Relaxed structures: F-43m ZnS(110) on P21/c SrNb2O6(010)

4 cells of ZnS(110) on 1 of SrNb2O6(010), with [1-10] along [100]; the film is strained by +2.5% and +1.1% in the plane and −1.3% along its normal. The learned potential PET-MAD placed the film on the substrate, for up to three pairs of terminations. DFT then relaxed up to 6 Å on each side of the interface, with the rest of the substrate held and the rest of the film rigid, and the same atoms of each slab alone.

The interface (28 Nb, 84 O, 40 S, 14 Sr and 40 Zn atoms), relaxed in r2SCAN+rVV10:
206
Lattice="7.6884 0 0 0.068 11.0025 0 0 0 51.2" pbc="T T F"
O 0.099 0.201 6.641
O 3.734 0.201 6.646
O 5.832 9.204 6.987
O 0.255 3.302 7.088
O 3.609 3.3 7.076
O 1.987 9.255 7.53
Nb 4.014 9.541 7.638
Nb 7.737 9.536 7.644
Nb 0.029 1.71 7.859
Nb 3.827 1.713 7.856
Sr 5.801 6.055 7.865
O 5.772 1.583 7.968
Sr 1.95 4.874 8.107
O 1.931 1.407 8.449
O 4.091 7.686 8.436
O 7.527 7.682 8.431
O 4.181 10.475 9.166
O 7.539 10.477 9.164
O 4.127 5.146 9.325
O 7.457 5.14 9.333
O 1.95 6.826 9.823
O 4.099 2.285 9.855
O 7.466 2.269 9.863
O 1.949 3.935 10.445
Nb 3.752 7.103 10.356
Nb 7.729 7.112 10.377
Sr 2.001 10.733 10.42
O 5.804 7.087 10.542
Sr 5.778 0.515 10.744
Nb 0.078 3.896 10.751
Nb 4.008 3.913 10.778
O 0.438 8.676 11.341
O 5.802 4.04 11.369
O 3.497 8.668 11.359
O 0.259 5.815 11.791
O 3.66 5.803 11.791
O 0.265 0.287 12.158
O 3.586 0.286 12.153
O 0.396 3.179 12.625
O 3.467 3.17 12.596
O 5.842 9.581 12.585
O 5.764 1.617 13.195
Sr 5.804 5.926 13.182
Nb 0.148 9.415 13.227
Nb 4.077 9.429 13.187
Nb 7.609 1.587 13.533
Nb 3.679 1.573 13.573
Sr 1.952 5.076 13.578
O 1.992 9.386 13.565
O 7.36 7.824 14.135
O 1.915 1.422 14.176
O 4.289 7.832 14.164
O 4.171 10.717 14.608
O 7.491 10.716 14.602
O 4.137 5.216 14.946
O 7.457 5.214 14.951
O 4.255 2.331 15.389
O 7.326 2.322 15.418
O 1.949 6.923 15.378
O 1.958 3.885 15.988
Nb 3.713 7.074 15.981
Nb 7.643 7.088 16.02
Sr 1.986 10.578 15.975
Nb 0.114 3.914 16.327
Sr 5.77 0.425 16.371
Nb 4.043 3.928 16.366
O 5.798 7.118 16.358
O 0.43 8.68 16.928
O 5.808 4.079 16.969
O 3.501 8.671 16.957
O 0.299 5.788 17.395
O 3.62 5.787 17.401
O 0.265 0.287 17.744
O 3.586 0.286 17.739
O 0.396 3.179 18.212
O 3.467 3.17 18.182
O 5.842 9.581 18.171
O 5.764 1.617 18.782
Sr 5.804 5.926 18.769
Nb 0.148 9.415 18.813
Nb 4.077 9.429 18.774
Nb 7.609 1.587 19.12
Nb 3.679 1.573 19.159
Sr 1.952 5.076 19.165
O 1.992 9.386 19.152
O 7.36 7.824 19.722
O 1.915 1.422 19.762
O 4.289 7.832 19.751
O 4.171 10.717 20.194
O 7.491 10.716 20.189
O 4.114 5.227 20.553
O 7.488 5.217 20.553
O 4.266 2.346 20.976
O 7.313 2.337 20.999
O 1.954 6.982 21.004
Nb 3.752 7.087 21.563
Nb 7.656 7.097 21.595
Sr 1.976 10.51 21.599
O 1.96 3.882 21.669
Sr 5.75 0.31 21.925
O 5.805 7.072 21.945
Nb 0.078 3.903 21.951
Nb 4.025 3.918 21.983
O 5.813 4.136 22.539
O 0.288 8.744 22.474
O 3.67 8.734 22.481
O 0.303 5.825 22.997
O 3.634 5.826 23.006
O 0.193 0.515 23.19
O 3.589 0.519 23.189
O 0.311 3.312 23.876
O 3.59 3.312 23.866
O 5.831 9.604 23.917
Sr 5.817 6.01 24.317
O 1.989 9.509 24.317
Nb 3.927 9.278 24.449
Nb 7.743 9.281 24.444
Sr 1.964 5.096 24.606
Nb 3.716 1.514 24.677
Nb 7.695 1.522 24.663
O 5.768 1.748 24.735
O 7.593 7.653 25.137
O 4.08 7.656 25.152
O 1.92 1.701 25.321
O 4.041 10.836 25.721
O 7.671 10.84 25.725
S 5.876 4.09 27.398
S 2.032 4.123 27.522
S 2.041 9.193 27.624
S 5.886 9.179 27.668
Zn 0.115 10.403 27.701
Zn 3.972 10.399 27.703
Zn 0.073 5.132 28.137
Zn 3.989 5.134 28.134
S 0.077 1.191 29.297
S 3.927 1.191 29.297
Zn 2.005 2.511 29.342
Zn 5.85 2.529 29.316
Zn 2.04 8.086 29.556
Zn 5.884 8.078 29.595
S 0.114 6.733 29.677
S 3.961 6.734 29.676
S 2.018 3.88 31.304
S 5.862 3.882 31.29
Zn 0.137 10.876 31.296
Zn 3.98 10.876 31.296
Zn 0.101 5.228 31.441
Zn 3.939 5.228 31.441
S 2.055 9.523 31.396
S 5.9 9.529 31.412
S 0.08 1.211 33.23
S 3.925 1.211 33.23
Zn 2.007 2.564 33.23
Zn 5.851 2.564 33.23
S 0.114 6.712 33.23
S 3.959 6.712 33.23
Zn 2.041 8.065 33.23
Zn 5.885 8.065 33.23
S 2.019 3.962 35.103
S 5.864 3.962 35.103
Zn 0.102 5.314 35.104
Zn 3.946 5.314 35.104
S 2.054 9.463 35.103
S 5.898 9.463 35.103
Zn 0.136 10.816 35.104
Zn 3.98 10.816 35.104
S 0.08 1.211 36.977
S 3.925 1.211 36.977
Zn 2.007 2.564 36.977
Zn 5.851 2.564 36.977
S 0.114 6.712 36.977
S 3.959 6.712 36.977
Zn 2.041 8.065 36.977
Zn 5.885 8.065 36.977
S 2.019 3.962 38.85
S 5.864 3.962 38.85
Zn 0.102 5.314 38.851
Zn 3.946 5.314 38.851
S 2.054 9.463 38.85
S 5.898 9.463 38.85
Zn 0.136 10.816 38.851
Zn 3.98 10.816 38.851
S 0.079 1.193 40.739
S 3.923 1.193 40.739
Zn 2.006 2.553 40.696
Zn 5.85 2.553 40.696
S 0.113 6.694 40.739
S 3.958 6.694 40.739
Zn 2.04 8.054 40.696
Zn 5.884 8.054 40.696
S 2.018 3.958 42.586
S 5.863 3.958 42.586
S 2.052 9.459 42.586
S 5.896 9.459 42.586
Zn 0.102 5.311 42.669
Zn 3.946 5.311 42.669
Zn 0.136 10.812 42.669
Zn 3.98 10.812 42.669
Zn 1.996 2.179 44.018
Zn 5.84 2.179 44.018
Zn 2.03 7.68 44.018
Zn 5.874 7.68 44.018
S 0.075 1.133 44.565
S 3.919 1.133 44.565
S 0.109 6.635 44.565
S 3.953 6.635 44.565

The strained slab of F-43m ZnS(110) alone (40 S and 40 Zn atoms), relaxed in r2SCAN+rVV10:
80
Lattice="7.6884 0 0 0.068 11.0025 0 0 0 30.24" pbc="T T F"
S 2.014 3.903 6.596
S 5.857 3.903 6.596
S 2.049 9.404 6.595
S 5.893 9.404 6.596
Zn 0.091 4.949 7.143
Zn 3.935 4.948 7.143
Zn 3.97 10.45 7.143
Zn 0.126 10.45 7.143
Zn 2.008 2.579 8.49
Zn 5.851 2.579 8.49
Zn 2.042 8.081 8.489
Zn 5.885 8.08 8.49
S 0.08 1.226 8.576
S 3.924 1.225 8.575
S 0.114 6.728 8.575
S 3.958 6.727 8.576
S 2.019 3.961 10.423
S 5.863 3.961 10.423
S 2.053 9.463 10.423
S 5.897 9.462 10.423
Zn 0.101 5.321 10.461
Zn 3.946 5.321 10.462
Zn 0.136 10.822 10.461
Zn 3.98 10.822 10.462
S 0.081 1.23 12.31
S 3.925 1.23 12.31
Zn 2.007 2.582 12.31
Zn 5.851 2.582 12.31
S 0.115 6.731 12.31
S 3.959 6.731 12.31
Zn 2.041 8.084 12.31
Zn 5.885 8.084 12.31
S 2.02 3.98 14.183
S 5.864 3.98 14.183
Zn 0.102 5.333 14.184
Zn 3.946 5.333 14.184
S 2.054 9.481 14.183
S 5.898 9.481 14.183
Zn 0.136 10.834 14.184
Zn 3.98 10.834 14.184
S 0.081 1.23 16.057
S 3.925 1.23 16.057
Zn 2.007 2.582 16.057
Zn 5.851 2.582 16.057
S 0.115 6.731 16.057
S 3.959 6.731 16.057
Zn 2.041 8.084 16.057
Zn 5.885 8.084 16.057
S 2.02 3.98 17.93
S 5.864 3.98 17.93
Zn 0.102 5.333 17.931
Zn 3.946 5.333 17.931
S 2.054 9.481 17.93
S 5.898 9.481 17.93
Zn 0.136 10.834 17.931
Zn 3.98 10.834 17.931
S 0.08 1.212 19.819
S 3.924 1.212 19.819
Zn 2.006 2.571 19.776
Zn 5.85 2.571 19.776
S 0.114 6.713 19.819
S 3.958 6.713 19.819
Zn 2.04 8.073 19.776
Zn 5.884 8.073 19.776
S 2.019 3.976 21.666
S 5.863 3.976 21.666
Zn 0.102 5.33 21.749
Zn 3.946 5.33 21.749
S 2.053 9.477 21.666
S 5.897 9.477 21.666
Zn 0.136 10.831 21.749
Zn 3.98 10.831 21.749
Zn 1.996 2.197 23.098
Zn 5.841 2.197 23.098
Zn 2.031 7.699 23.098
Zn 5.875 7.699 23.098
S 0.075 1.152 23.645
S 3.919 1.152 23.645
S 0.109 6.653 23.645
S 3.953 6.653 23.645
